Crystal record: Ti2ZnAl3 (Cmmm)

The starting structure is a guess, made by putting other elements into another crystal's structure, and relaxing or resizing it with learned potentials.

How was it computed?
We optimised the atoms and lattice with plane-wave r2SCAN in our DFT code, keeping the symmetry. We then ran the hybrid HSE06 (our DFT code) on the result. For comparison we relaxed it with PBEsol (our DFT code) and the machine-learned potential PET-MAD-S 1.6.

Computing times, on virtual CPUs of a shared AMD EPYC server
Method | k-points | One run
r2SCAN (our DFT code) | 10×10×9 | 55 s on 1 CPU
r2SCAN (GPAW) | 10×10×9 | not given
PBEsol (our DFT code) | 10×10×9 | 33 s on 1 CPU
r2SCAN (our DFT code, second run) | 10×10×9 | 29 s on 1 CPU
HSE06 (our DFT code) | 10×10×9 | 51 s on 8 CPUs
HSE12s (our DFT code) | 10×10×9 | 49 s on 8 CPUs
PET-MAD-S 1.6 | n/a | under 1 s on 1 CPU
PBEsol+DMFT (w2dynamics) | 10×8×10 | not given
One run is the wall time to compute the 6-atom cell from scratch, at fixed geometry with those k-points, plus any analysis of its bands, orbitals and charges, which differs between methods. DMFT's k-points and times are for primitive cells, which can have fewer atoms, and one run covers its bands and all the iterations of its loop.

HSE06 tends to make a metal's bands too wide and its moments too large, so a GGA is often nearer to measurement. The density of states is a broadened average over interpolated bands, and can be 20% or more from the value at the Fermi level itself.

Where are the atoms?
The crystal is orthorhombic (Cmmm). Its primitive cell in fractional coordinates:
a, b, c = 6.324, 6.324, 3.993 Å; α, β, γ = 90°, 90°, 144.45°
Al 0 0 0
Al 0.8295 0.1705 0.5
Al 0.1705 0.8295 0.5
Ti 0.6601 0.3399 0
Ti 0.3399 0.6601 0
Zn 0.5 0.5 0.5

What does the calculation predict?
Property | r2SCAN | HSE06 | PBEsol | PET-MAD-S 1.6
Formation energy (eV/atom) | −0.441 | n/a | −0.411 | −0.442
Volume per atom (Å³) | 15.47 | n/a | 15.27 | 15.43
Bulk modulus (GPa) | n/a | n/a | 115 | 101
Density of states at E_F (states/eV per atom) | 0.46 | 0.33 | 0.51 | n/a
Shear modulus (GPa) | n/a | n/a | 82 | 70
Debye temperature from elasticity (K) | n/a | n/a | 574 | 532
Highest phonon at Γ (cm⁻¹) | n/a | n/a | 341 | 342

It has no band gap in r2SCAN, and the states at the Fermi level are mainly Ti d. It has none in HSE06 or HSE12s either. Dynamical mean-field theory (PBEsol+DMFT in w2dynamics; U = 3.7 eV and J = 0.57 eV on Ti d) describes the paramagnet at 600 K. Such results depend on U and J. The paramagnet is a Fermi liquid. It has a mass enhancement of 1.2 and no large unscreened d moment.

What is known of its stability?
At 0 K, PBEsol finds no imaginary vibration at the zone centre.